Relaxed point defects in C2B5N5 (Pmma)

Each is one defect in a periodic cell, named by the atoms that it adds and removes. Nearby atoms may have rearranged, and its site needn't be the most stable one. Unless it was free, the lattice is the bulk crystal's, which may come from another functional.

One interstitial B atom (B121C48N120, charge -3), loosely relaxed in r2SCAN+rVV10:
289
Lattice="-6.572 0 8.6348 -6.572 0 -8.6348 0 -22.4636 0" pbc="T T T"
C -4.985 -21.18 -6.496
B -8.007 -16.309 -6.548
B -8.092 -13.797 -6.515
B -8.164 -11.286 -6.507
C -4.989 -1.146 -6.505
B -4.906 -18.696 -6.413
B -4.914 -8.681 -6.448
B -4.93 -6.17 -6.448
B -4.955 -3.654 -6.44
N -8.333 -20.061 -5.781
N -8.143 -17.542 -5.796
N -8.085 -15.041 -5.803
N -8.141 -12.532 -5.792
N -8.188 -10.028 -5.787
N -8.205 -7.523 -5.785
N -8.217 -5.015 -5.785
N -8.249 -2.501 -5.781
C -8.299 -0.047 -5.694
C -4.986 -21.199 -5.075
C -4.988 -1.162 -5.087
N -4.92 -18.672 -4.974
N -4.879 -16.178 -4.982
N -4.872 -13.681 -4.996
N -4.895 -11.183 -5.003
N -4.915 -8.685 -5.007
N -4.929 -6.188 -5.008
N -4.954 -3.7 -5.002
C -4.993 -22.416 -4.378
B -8.198 -17.524 -4.369
B -8.141 -15.038 -4.366
B -8.161 -12.535 -4.353
B -8.304 -20.017 -4.337
B -4.967 -19.928 -4.281
B -4.913 -17.43 -4.264
B -4.879 -14.938 -4.274
B -4.886 -12.44 -4.284
B -8.191 -10.03 -4.347
B -4.907 -9.936 -4.289
B -8.207 -7.526 -4.344
B -4.923 -7.433 -4.29
B -8.22 -5.028 -4.345
B -4.941 -4.934 -4.288
B -8.25 -2.53 -4.332
B -4.972 -2.434 -4.3
C -8.291 -0.044 -4.245
N -8.271 -18.759 -3.637
N -8.167 -16.272 -3.638
N -8.159 -13.778 -3.638
N -8.182 -11.277 -3.631
N -8.203 -8.777 -3.627
N -8.215 -6.28 -3.626
N -8.233 -3.791 -3.628
C -8.297 -21.293 -3.541
C -8.273 -1.258 -3.536
C -4.995 -22.42 -2.925
N -4.984 -19.968 -2.828
N -4.941 -17.448 -2.826
N -4.887 -14.939 -2.833
N -4.89 -12.435 -2.842
N -4.91 -9.934 -2.848
N -4.924 -7.432 -2.849
N -4.942 -4.924 -2.847
N -4.974 -2.409 -2.847
C -4.997 -21.206 -2.174
B -8.27 -18.789 -2.206
B -1.722 -18.775 -2.2
B -8.19 -16.289 -2.201
B -1.669 -16.309 -2.186
B -8.172 -13.786 -2.197
B -8.187 -11.28 -2.191
B -8.204 -8.773 -2.186
B -8.217 -6.264 -2.185
B -8.24 -3.752 -2.192
C -4.988 -1.167 -2.178
C -8.287 -21.289 -2.129
C -1.77 -21.278 -2.121
B -4.961 -18.705 -2.1
B -11.45 -16.189 -2.124
B -4.902 -16.199 -2.112
B -11.429 -13.685 -2.125
B -4.882 -13.693 -2.122
B -11.465 -11.184 -2.128
B -4.899 -11.189 -2.128
B -11.49 -8.682 -2.13
B -4.918 -8.683 -2.132
B -11.505 -6.176 -2.13
B -4.932 -6.175 -2.132
B -11.524 -3.666 -2.122
B -4.956 -3.663 -2.121
C -8.274 -1.25 -2.129
C -1.696 -1.246 -2.129
N -8.273 -20.052 -1.471
N -1.834 -20.061 -1.473
N -8.206 -17.534 -1.48
N -1.761 -17.525 -1.49
N -8.172 -15.028 -1.479
N -1.528 -15.037 -1.475
N -8.178 -12.526 -1.475
N -1.569 -12.532 -1.47
N -8.197 -10.024 -1.469
N -1.617 -10.028 -1.468
N -8.21 -7.521 -1.467
N -1.638 -7.522 -1.467
N -8.226 -5.013 -1.467
N -1.649 -5.012 -1.468
N -8.255 -2.498 -1.464
N -1.677 -2.496 -1.462
C -8.282 -0.039 -1.381
C -1.737 -0.042 -1.378
C -11.588 -21.187 -0.777
C -5.002 -21.207 -0.762
C -11.555 -1.163 -0.778
C -4.988 -1.172 -0.769
N -4.972 -18.674 -0.669
N -11.107 -18.642 -0.664
N -4.899 -16.183 -0.674
N -11.395 -16.146 -0.685
N -11.418 -13.668 -0.685
N -4.878 -13.683 -0.683
N -11.462 -11.177 -0.688
N -4.898 -11.185 -0.688
N -11.49 -8.683 -0.69
N -4.918 -8.687 -0.691
N -11.504 -6.189 -0.689
N -4.931 -6.192 -0.692
N -11.524 -3.7 -0.685
N -4.954 -3.704 -0.684
C -11.575 -22.401 -0.078
C -4.997 -22.422 -0.06
B -1.122 -17.647 -0.101
B -8.274 -20.01 -0.023
B -1.783 -20.009 -0.006
B -11.681 -19.887 0.008
B -4.983 -19.927 0.032
B -8.223 -17.521 -0.043
B -11.49 -17.423 0.047
B -4.91 -17.435 0.048
B -1.415 -15.075 -0.03
B -8.185 -15.03 -0.039
B -11.404 -14.934 0.033
B -4.873 -14.94 0.037
B -8.181 -12.53 -0.034
B -1.556 -12.549 -0.029
B -11.442 -12.434 0.032
B -4.883 -12.44 0.032
B -8.196 -10.027 -0.028
B -1.613 -10.035 -0.027
B -11.477 -9.933 0.03
B -4.907 -9.938 0.027
B -8.209 -7.524 -0.026
B -1.634 -7.528 -0.026
B -11.496 -7.433 0.029
B -4.923 -7.437 0.027
B -8.225 -5.026 -0.027
B -1.645 -5.029 -0.028
B -11.513 -4.934 0.031
B -4.94 -4.942 0.03
B -8.253 -2.527 -0.015
B -1.674 -2.529 -0.014
B -11.541 -2.433 0.016
B -4.97 -2.446 0.023
C -8.278 -0.037 0.07
C -1.741 -0.043 0.074
N -8.222 -18.758 0.679
N -1.775 -18.771 0.699
N -8.196 -16.27 0.678
N -1.248 -16.304 0.671
N -8.177 -13.773 0.683
N -1.5 -13.792 0.683
N -8.187 -11.274 0.688
N -1.593 -11.284 0.688
N -8.202 -8.775 0.692
N -1.627 -8.78 0.691
N -8.214 -6.278 0.692
N -1.638 -6.282 0.692
N -8.234 -3.788 0.688
N -1.654 -3.792 0.688
C -8.277 -21.288 0.774
C -1.779 -21.298 0.781
C -8.265 -1.252 0.777
C -1.703 -1.258 0.781
C -11.571 -22.407 1.385
C -4.99 -22.422 1.39
N -11.537 -19.957 1.503
N -4.98 -19.968 1.48
N -11.412 -17.435 1.517
N -4.92 -17.446 1.483
N -11.399 -14.928 1.484
N -4.866 -14.937 1.475
N -11.441 -12.429 1.475
N -4.881 -12.433 1.471
N -11.476 -9.931 1.471
N -4.906 -9.934 1.467
N -11.493 -7.429 1.469
N -4.921 -7.435 1.467
N -11.512 -4.92 1.471
N -4.938 -4.93 1.469
N -11.545 -2.404 1.467
N -4.97 -2.418 1.47
C -4.985 -21.208 2.139
B -8.242 -18.789 2.11
B -1.712 -18.798 2.098
B -8.211 -16.287 2.118
B -8.188 -13.784 2.125
B -8.19 -11.28 2.13
B -8.202 -8.773 2.133
B -1.625 -8.777 2.131
B -8.214 -6.262 2.134
B -1.638 -6.266 2.132
B -1.657 -3.754 2.124
B -8.234 -3.748 2.125
C -4.981 -1.171 2.137
C -8.27 -21.289 2.186
C -1.758 -21.294 2.193
B -4.95 -18.702 2.218
B -11.422 -16.198 2.206
B -4.883 -16.197 2.199
B -11.429 -13.694 2.193
B -4.869 -13.691 2.191
B -11.463 -11.187 2.19
B -4.893 -11.187 2.188
B -4.914 -8.684 2.186
B -4.929 -6.179 2.187
B -4.953 -3.67 2.197
C -1.702 -1.255 2.189
C -8.259 -1.249 2.186
N -8.267 -20.051 2.842
N -8.23 -17.534 2.835
N -8.2 -15.027 2.839
N -8.188 -12.526 2.846
N -8.196 -10.024 2.85
N -8.222 -5.01 2.849
N -8.207 -7.52 2.851
N -8.245 -2.494 2.852
C -8.266 -0.039 2.936
C -4.981 -1.177 3.541
C -4.978 -21.21 3.55
N -4.967 -18.668 3.641
N -4.884 -16.172 3.632
N -4.869 -13.676 3.628
N -4.894 -11.181 3.627
N -4.915 -8.687 3.626
N -4.929 -6.195 3.626
N -4.953 -3.709 3.632
C -4.982 -22.426 4.253
B -8.29 -20.011 4.297
B -8.263 -17.52 4.278
B -8.218 -15.034 4.284
B -8.188 -12.535 4.29
B -4.88 -12.435 4.348
B -8.196 -10.029 4.292
B -4.906 -9.936 4.346
B -8.209 -7.524 4.292
B -4.923 -7.437 4.345
B -8.223 -5.024 4.291
B -4.941 -4.943 4.348
B -8.242 -2.523 4.305
B -4.969 -2.448 4.338
B -4.975 -19.931 4.353
B -4.936 -17.422 4.374
B -4.868 -14.933 4.352
C -8.275 -0.033 4.39
N -8.294 -18.76 4.988
N -8.274 -16.269 4.991
N -8.191 -13.775 5.004
N -8.186 -11.276 5.008
N -8.203 -8.776 5.01
N -8.217 -6.278 5.01
N -8.232 -3.788 5.006
C -8.309 -21.288 5.092
C -8.26 -1.253 5.095
C -4.982 -22.427 5.7
N -4.995 -19.982 5.781
N -4.964 -17.419 5.787
N -4.85 -14.921 5.787
N -4.876 -12.426 5.787
N -4.909 -9.931 5.786
N -4.925 -7.432 5.786
N -4.941 -4.929 5.787
N -4.965 -2.42 5.783
C -4.994 -21.203 6.435
B -8.231 -3.748 6.442
B -8.142 -13.8 6.451
B -8.173 -11.287 6.45
B -8.202 -8.776 6.451
B -8.215 -6.263 6.451
C -4.977 -1.171 6.451
B -5.204 -18.698 6.566
B -6.155 -18.61 7.96

One interstitial B atom (B121C48N120, charge +2, atomic moments summing to 0.6 μB), loosely relaxed in r2SCAN+rVV10:
289
Lattice="-6.572 0 8.6348 -6.572 0 -8.6348 0 -22.4636 0" pbc="T T T"
B -6.401 -21.886 -8.303
B -8.148 -18.747 -6.518
C -8.149 -1.239 -6.451
C -5.047 -1.222 -6.49
C -8.046 -21.252 -6.406
B -4.919 -13.712 -6.434
B -4.933 -11.215 -6.436
B -4.945 -8.717 -6.437
B -4.96 -6.216 -6.438
B -4.983 -3.716 -6.428
N -8.114 -20.025 -5.779
N -8.183 -17.511 -5.792
N -8.212 -15.001 -5.794
N -8.216 -12.496 -5.795
N -8.224 -9.992 -5.796
N -8.24 -7.488 -5.795
N -8.249 -4.98 -5.795
N -8.21 -2.462 -5.791
C -8.133 -0.002 -5.697
C -4.879 -21.223 -5.086
C -4.996 -1.199 -5.094
N -4.841 -18.693 -4.988
N -4.89 -16.208 -4.994
N -4.92 -13.713 -4.995
N -4.933 -11.215 -4.996
N -4.944 -8.716 -4.998
N -4.959 -6.219 -5
N -4.98 -3.729 -4.998
C -4.943 -22.446 -4.379
B -8.212 -14.988 -4.354
B -8.217 -12.492 -4.356
B -8.225 -9.995 -4.357
B -8.237 -7.498 -4.356
B -8.244 -5.005 -4.355
B -8.175 -19.978 -4.319
B -4.853 -19.937 -4.288
B -8.198 -17.48 -4.349
B -4.877 -17.443 -4.269
B -4.912 -14.955 -4.275
B -4.929 -12.462 -4.276
B -4.939 -9.967 -4.277
B -4.95 -7.472 -4.279
B -4.963 -4.982 -4.278
B -8.222 -2.505 -4.334
B -4.968 -2.487 -4.295
C -8.189 -0.007 -4.242
N -8.203 -18.73 -3.632
N -8.21 -16.241 -3.634
N -8.215 -13.743 -3.636
N -8.22 -11.243 -3.637
N -8.23 -8.743 -3.637
N -8.241 -6.244 -3.637
N -8.24 -3.752 -3.64
C -8.188 -21.26 -3.537
C -8.209 -1.221 -3.542
C -4.921 -22.446 -2.939
N -4.881 -19.99 -2.843
N -4.898 -17.474 -2.834
N -4.921 -14.968 -2.836
N -4.932 -12.466 -2.836
N -4.94 -9.964 -2.838
N -4.95 -7.462 -2.84
N -4.952 -4.954 -2.842
N -4.939 -2.438 -2.848
C -4.894 -21.224 -2.187
B -8.206 -18.75 -2.195
B -8.21 -16.245 -2.193
B -8.213 -13.743 -2.196
B -8.22 -11.243 -2.198
B -8.229 -8.743 -2.198
B -8.236 -6.24 -2.197
B -8.231 -3.733 -2.203
C -4.925 -1.206 -2.19
C -8.203 -21.255 -2.124
B -4.896 -18.719 -2.11
B -11.509 -16.221 -2.118
B -4.915 -16.213 -2.115
B -11.503 -13.718 -2.118
B -4.929 -13.713 -2.116
B -11.508 -11.218 -2.118
B -4.936 -11.215 -2.118
B -11.517 -8.719 -2.12
B -4.945 -8.716 -2.119
B -11.519 -6.218 -2.123
B -4.951 -6.216 -2.121
B -11.493 -3.715 -2.119
B -4.943 -3.711 -2.116
C -8.212 -1.229 -2.13
N -8.209 -20.019 -1.466
N -1.582 -20.02 -1.474
N -8.208 -17.505 -1.473
N -1.643 -17.507 -1.476
N -8.21 -14.997 -1.476
N -1.65 -14.999 -1.476
N -8.215 -12.494 -1.478
N -1.647 -12.496 -1.478
N -8.223 -9.992 -1.479
N -1.653 -9.993 -1.478
N -8.233 -7.488 -1.479
N -1.668 -7.489 -1.477
N -8.236 -4.978 -1.478
N -1.668 -4.982 -1.478
N -8.222 -2.464 -1.472
N -1.619 -2.47 -1.477
C -8.209 -0.01 -1.386
C -1.548 -0.02 -1.425
C -4.891 -21.234 -0.778
C -11.403 -1.228 -0.791
C -4.91 -1.2 -0.78
C -11.68 -21.236 -0.748
N -11.504 -18.708 -0.673
N -4.907 -18.701 -0.678
N -11.489 -16.217 -0.678
N -4.923 -16.211 -0.677
N -11.5 -13.718 -0.678
N -4.931 -13.715 -0.677
N -11.508 -11.218 -0.678
N -4.937 -11.216 -0.678
N -11.519 -8.718 -0.68
N -4.945 -8.717 -0.68
N -11.528 -6.221 -0.683
N -4.95 -6.22 -0.683
N -11.503 -3.734 -0.681
N -4.938 -3.729 -0.683
C -4.902 -22.45 -0.073
C -11.446 -0.024 -0.086
B -8.2 -19.977 -0.016
B -1.508 -19.959 -0.036
B -11.487 -19.931 0.041
B -4.904 -19.95 0.017
B -8.198 -17.478 -0.033
B -4.918 -17.452 0.041
B -1.638 -17.478 -0.04
B -11.467 -17.448 0.046
B -11.488 -14.96 0.041
B -8.204 -14.987 -0.036
B -4.927 -14.959 0.043
B -1.648 -14.988 -0.037
B -11.502 -12.465 0.041
B -8.212 -12.491 -0.038
B -4.933 -12.464 0.042
B -1.646 -12.492 -0.038
B -11.513 -9.969 0.04
B -8.221 -9.994 -0.039
B -4.94 -9.967 0.04
B -1.653 -9.996 -0.039
B -11.525 -7.474 0.038
B -8.231 -7.499 -0.039
B -4.948 -7.472 0.038
B -1.669 -7.501 -0.038
B -11.528 -4.987 0.038
B -8.235 -5.007 -0.039
B -4.946 -4.98 0.035
B -1.678 -5.012 -0.041
B -11.483 -2.499 0.018
B -8.226 -2.508 -0.021
B -4.926 -2.483 0.017
B -1.627 -2.524 -0.027
C -1.343 -0.054 0.026
C -8.216 -0.01 0.067
N -8.198 -18.728 0.682
N -1.591 -18.734 0.679
N -8.198 -16.238 0.685
N -1.645 -16.243 0.682
N -8.206 -13.742 0.682
N -1.645 -13.744 0.681
N -8.215 -11.242 0.681
N -1.646 -11.244 0.681
N -8.226 -8.743 0.68
N -1.659 -8.745 0.681
N -8.236 -6.247 0.68
N -1.678 -6.248 0.681
N -8.238 -3.756 0.677
N -1.674 -3.76 0.679
C -8.215 -21.261 0.774
C -1.239 -21.234 0.781
C -8.228 -1.223 0.771
C -1.544 -1.247 0.78
C -11.67 -22.425 1.382
C -4.915 -22.449 1.38
N -11.392 -19.975 1.49
N -4.915 -19.996 1.468
N -11.429 -17.471 1.483
N -4.92 -17.481 1.479
N -11.479 -14.967 1.48
N -4.926 -14.973 1.482
N -11.5 -12.467 1.48
N -4.931 -12.468 1.481
N -11.511 -9.965 1.479
N -4.938 -9.966 1.48
N -11.525 -7.461 1.478
N -4.947 -7.462 1.477
N -11.539 -4.953 1.476
N -4.946 -4.954 1.474
N -11.573 -2.433 1.473
N -4.928 -2.438 1.468
C -4.927 -21.232 2.125
B -8.201 -18.751 2.116
B -8.199 -16.243 2.124
B -1.633 -16.245 2.121
B -8.206 -13.742 2.122
B -1.643 -13.744 2.121
B -8.215 -11.242 2.12
B -1.647 -11.244 2.12
B -8.226 -8.744 2.119
B -1.66 -8.744 2.12
B -8.237 -6.243 2.119
B -1.677 -6.243 2.12
B -8.242 -3.737 2.111
B -1.668 -3.74 2.113
C -4.926 -1.203 2.126
C -8.22 -21.255 2.184
C -11.453 -21.189 2.158
B -11.398 -18.702 2.219
B -4.927 -18.728 2.2
B -11.455 -16.208 2.203
B -4.927 -16.22 2.199
B -4.929 -13.717 2.2
B -4.934 -11.217 2.2
B -4.942 -8.717 2.197
B -4.948 -6.214 2.195
B -4.94 -3.709 2.197
C -8.237 -1.233 2.181
N -8.216 -20.019 2.846
N -8.203 -17.505 2.842
N -8.204 -14.996 2.842
N -8.211 -12.493 2.84
N -8.221 -9.992 2.84
N -8.233 -7.49 2.839
N -8.244 -4.982 2.838
N -8.246 -2.468 2.842
C -8.232 -0.012 2.923
C -4.954 -21.238 3.539
C -4.931 -1.198 3.538
N -4.945 -18.708 3.638
N -4.933 -16.218 3.64
N -4.929 -13.719 3.64
N -4.932 -11.218 3.639
N -4.941 -8.718 3.637
N -4.946 -6.219 3.635
N -4.938 -3.728 3.634
C -4.949 -22.449 4.241
B -8.22 -19.977 4.294
B -4.975 -19.957 4.328
B -8.213 -17.479 4.28
B -8.211 -14.987 4.281
B -8.215 -12.491 4.28
B -8.223 -9.995 4.279
B -8.235 -7.5 4.279
B -8.242 -5.01 4.276
B -8.243 -2.515 4.289
B -4.932 -2.482 4.326
B -4.949 -17.459 4.356
B -4.933 -14.964 4.358
B -4.931 -12.467 4.358
B -4.938 -9.969 4.357
B -4.945 -7.473 4.355
B -4.941 -4.98 4.351
C -8.226 -0.014 4.372
N -8.218 -18.73 4.997
N -8.215 -16.24 5.001
N -8.215 -13.742 5
N -8.22 -11.243 4.999
N -8.23 -8.744 4.999
N -8.24 -6.248 4.998
N -8.239 -3.76 4.993
C -8.217 -21.264 5.083
C -8.229 -1.228 5.076
C -4.969 -22.445 5.7
N -5.029 -20.007 5.791
N -4.961 -17.488 5.799
N -4.934 -14.976 5.799
N -4.933 -12.471 5.798
N -4.939 -9.968 5.797
N -4.947 -7.463 5.795
N -4.936 -4.954 5.792
N -4.914 -2.438 5.785
C -5.056 -21.234 6.429
B -8.207 -18.75 6.429
B -8.22 -16.245 6.439
B -8.219 -13.744 6.439
B -8.221 -11.244 6.438
B -8.232 -8.744 6.438
B -8.241 -6.244 6.437
B -8.227 -3.741 6.427
C -4.903 -1.217 6.437
C -8.167 -21.261 6.485
B -4.982 -18.727 6.522
C -8.183 -1.239 6.482

One interstitial C atom (B120C49N120, charge +2), loosely relaxed in r2SCAN+rVV10:
289
Lattice="-6.572 0 8.6348 -6.572 0 -8.6348 0 -22.4636 0" pbc="T T T"
C -4.986 -21.244 -6.414
B -4.989 -16.228 -6.364
B -4.942 -13.729 -6.37
B -4.933 -11.232 -6.372
B -4.938 -8.734 -6.371
B -4.947 -6.234 -6.368
B -4.961 -3.733 -6.356
C -4.968 -1.229 -6.424
B -5.062 -18.721 -6.329
N -8.18 -20.005 -5.859
N -8.2 -17.487 -5.866
N -8.212 -14.981 -5.858
N -8.218 -12.479 -5.854
N -8.226 -9.978 -5.854
N -8.231 -7.475 -5.855
N -8.229 -4.967 -5.858
N -8.21 -2.452 -5.857
C -8.189 0.001 -5.774
C -5.002 -21.254 -5.009
C -4.966 -1.219 -5.012
N -5.026 -18.71 -4.904
N -4.96 -16.225 -4.925
N -4.927 -13.729 -4.931
N -4.927 -11.231 -4.933
N -4.933 -8.733 -4.933
N -4.934 -6.236 -4.93
N -4.939 -3.748 -4.925
B -8.129 -19.959 -4.416
B -8.155 -17.457 -4.432
B -8.194 -14.97 -4.419
B -8.214 -12.476 -4.415
B -8.224 -9.981 -4.415
B -8.228 -7.487 -4.416
B -8.22 -4.997 -4.421
B -8.192 -2.5 -4.406
C -8.168 -0.007 -4.328
C -4.964 -0.01 -4.302
B -4.997 -19.96 -4.212
B -4.968 -17.458 -4.195
B -4.929 -14.971 -4.208
B -4.922 -12.478 -4.212
B -4.93 -9.983 -4.212
B -4.932 -7.489 -4.212
B -4.93 -4.998 -4.208
B -4.947 -2.503 -4.222
N -8.098 -18.709 -3.724
N -8.162 -16.224 -3.701
N -8.201 -13.728 -3.697
N -8.219 -11.229 -3.694
N -8.227 -8.73 -3.695
N -8.222 -6.234 -3.697
N -8.205 -3.746 -3.705
C -8.126 -21.253 -3.618
C -8.169 -1.216 -3.617
C -4.942 -0.002 -2.856
N -4.946 -20.007 -2.77
N -4.924 -17.489 -2.762
N -4.911 -14.984 -2.769
N -4.917 -12.481 -2.773
N -4.929 -9.979 -2.773
N -4.929 -7.477 -2.773
N -4.921 -4.969 -2.77
N -4.928 -2.453 -2.772
B -8.067 -18.721 -2.299
B -8.138 -16.228 -2.262
B -8.189 -13.728 -2.258
B -8.214 -11.229 -2.255
B -8.22 -8.73 -2.256
B -8.208 -6.231 -2.259
B -8.183 -3.729 -2.274
C -8.145 -21.243 -2.213
C -8.169 -1.229 -2.205
C -11.245 -21.245 -2.14
C -4.934 -21.244 -2.112
B -11.505 -13.73 -2.054
B -4.913 -13.728 -2.052
B -11.503 -11.231 -2.055
B -4.925 -11.23 -2.053
B -11.508 -8.732 -2.054
B -4.932 -8.731 -2.053
B -11.519 -6.231 -2.052
B -4.925 -6.23 -2.052
C -11.473 -1.225 -2.113
C -4.929 -1.223 -2.109
B -11.39 -18.733 -2.028
B -4.924 -18.736 -2.038
B -11.502 -16.232 -2.05
B -4.91 -16.228 -2.045
B -11.538 -3.727 -2.039
B -4.919 -3.725 -2.043
N -8.084 -20.002 -1.584
C -1.646 -22.459 -1.452
N -1.653 -20.004 -1.536
N -8.095 -17.492 -1.548
N -1.651 -17.49 -1.543
N -8.162 -14.983 -1.54
N -1.645 -14.982 -1.54
N -8.202 -12.481 -1.537
N -1.641 -12.478 -1.538
N -8.218 -9.978 -1.536
N -1.647 -9.976 -1.537
N -8.215 -7.475 -1.537
N -1.655 -7.472 -1.538
N -8.187 -4.967 -1.541
N -1.657 -4.963 -1.541
N -8.16 -2.454 -1.541
N -1.651 -2.447 -1.538
C -8.219 -0.006 -1.457
C -10.941 -21.347 -0.702
C -4.925 -21.248 -0.703
C -11.552 -1.229 -0.693
C -4.923 -1.214 -0.698
N -11.484 -18.714 -0.605
N -4.914 -18.717 -0.606
N -11.565 -16.228 -0.612
N -4.907 -16.226 -0.607
N -11.518 -13.731 -0.615
N -4.914 -13.729 -0.613
N -11.506 -11.232 -0.616
N -4.929 -11.23 -0.614
N -11.511 -8.733 -0.616
N -4.936 -8.73 -0.614
N -11.525 -6.236 -0.614
N -4.927 -6.232 -0.613
N -11.575 -3.75 -0.608
N -4.917 -3.744 -0.609
B -8.525 -19.861 -0.208
B -1.64 -19.96 -0.086
B -8.132 -17.461 -0.103
B -1.65 -17.463 -0.104
B -8.161 -14.971 -0.101
B -1.647 -14.97 -0.101
B -8.201 -12.477 -0.098
B -1.643 -12.475 -0.099
B -8.217 -9.982 -0.097
B -1.648 -9.98 -0.098
B -8.212 -7.487 -0.098
B -1.656 -7.484 -0.098
B -8.177 -4.998 -0.104
B -1.66 -4.992 -0.102
B -8.118 -2.508 -0.092
B -1.654 -2.494 -0.084
C -9.856 -20.661 0.002
C -11.375 -0.058 0.028
C -8.334 -0.055 -0.023
C -4.923 0 0.004
C -1.639 0.001 0.001
B -4.92 -19.962 0.094
B -11.578 -17.464 0.111
B -4.909 -17.466 0.111
B -11.545 -14.974 0.107
B -4.911 -14.972 0.109
B -11.511 -12.48 0.104
B -4.923 -12.478 0.106
B -11.509 -9.984 0.104
B -4.935 -9.981 0.105
B -11.517 -7.49 0.106
B -4.933 -7.485 0.105
B -11.545 -5.002 0.11
B -4.921 -4.994 0.109
B -11.598 -2.512 0.1
B -4.915 -2.497 0.091
B -11.181 -19.857 0.218
N -8.228 -18.712 0.61
N -1.645 -18.714 0.612
N -8.145 -16.225 0.62
N -1.65 -16.223 0.616
N -8.188 -13.729 0.622
N -1.644 -13.726 0.62
N -8.212 -11.23 0.622
N -1.645 -11.228 0.622
N -8.219 -8.73 0.622
N -1.653 -8.728 0.622
N -8.201 -6.232 0.62
N -1.659 -6.231 0.62
N -8.143 -3.747 0.615
N -1.657 -3.742 0.614
C -8.766 -21.343 0.708
C -1.634 -21.247 0.709
C -8.162 -1.225 0.701
C -1.641 -1.212 0.706
N -4.91 -20.008 1.544
N -11.541 -14.985 1.546
N -4.913 -14.985 1.548
N -11.509 -12.483 1.543
N -4.925 -12.481 1.545
N -11.509 -9.981 1.543
N -4.936 -9.978 1.544
N -11.516 -7.479 1.544
N -4.935 -7.474 1.545
N -11.535 -4.972 1.547
N -4.925 -4.964 1.548
N -11.553 -2.456 1.549
N -4.92 -2.448 1.544
C -11.486 -0.007 1.462
C -4.918 0.001 1.457
N -11.619 -20.003 1.593
N -11.608 -17.491 1.556
N -4.91 -17.493 1.55
B -8.322 -18.73 2.033
B -1.631 -18.733 2.045
B -8.181 -3.725 2.046
B -1.654 -3.724 2.048
C -8.467 -21.239 2.148
C -1.623 -21.241 2.118
B -8.207 -16.231 2.057
B -1.643 -16.225 2.053
B -8.202 -13.728 2.06
B -1.645 -13.726 2.059
B -8.215 -11.228 2.061
B -1.648 -11.228 2.061
B -8.221 -8.729 2.06
B -1.656 -8.73 2.061
B -8.207 -6.229 2.059
B -1.66 -6.229 2.059
C -8.242 -1.223 2.121
C -1.635 -1.222 2.116
C -4.903 -21.245 2.199
C -4.917 -1.218 2.207
B -4.899 -18.738 2.273
B -4.907 -16.232 2.269
B -4.917 -13.729 2.265
B -4.93 -11.23 2.263
B -4.936 -8.73 2.263
B -4.93 -6.227 2.264
B -4.921 -3.72 2.274
N -8.432 -20.011 2.772
N -8.267 -17.497 2.773
N -8.21 -14.985 2.778
N -8.211 -12.479 2.78
N -8.222 -9.976 2.781
N -8.22 -7.473 2.781
N -8.202 -4.963 2.776
N -8.208 -2.439 2.776
C -8.29 -22.449 2.862
C -4.867 -21.245 3.614
C -4.918 -1.207 3.62
N -4.867 -18.721 3.711
N -4.9 -16.23 3.709
N -4.916 -13.73 3.704
N -4.928 -11.229 3.702
N -4.934 -8.729 3.702
N -4.932 -6.23 3.704
N -4.93 -3.739 3.711
B -8.323 -19.961 4.235
B -8.261 -17.464 4.214
B -8.221 -14.972 4.217
B -8.215 -12.476 4.218
B -8.222 -9.98 4.22
B -8.225 -7.484 4.22
B -8.217 -4.99 4.216
B -8.219 -2.489 4.239
C -8.251 -22.455 4.321
C -4.889 -22.457 4.321
B -4.815 -19.964 4.408
B -4.876 -17.469 4.428
B -4.911 -14.975 4.424
B -4.923 -12.478 4.422
B -4.931 -9.981 4.422
B -4.934 -7.485 4.423
B -4.934 -4.993 4.426
B -4.925 -2.492 4.403
N -8.27 -18.716 4.929
N -8.232 -16.226 4.935
N -8.216 -13.728 4.937
N -8.218 -11.228 4.939
N -8.226 -8.727 4.939
N -8.226 -6.228 4.937
N -8.217 -3.736 4.931
C -8.272 -21.243 5.027
C -8.223 -1.205 5.023
C -4.852 -22.453 5.779
N -4.707 -20.015 5.871
N -4.872 -17.498 5.87
N -4.923 -14.987 5.863
N -4.927 -12.482 5.861
N -4.931 -9.979 5.86
N -4.938 -7.475 5.861
N -4.948 -4.965 5.865
N -4.936 -2.441 5.867
C -8.234 -21.24 6.442
B -8.236 -18.735 6.367
B -8.224 -16.229 6.375
B -8.215 -13.726 6.376
B -8.217 -11.227 6.378
B -8.224 -8.728 6.378
B -8.228 -6.226 6.377
B -8.226 -3.719 6.368
C -8.222 -1.216 6.436
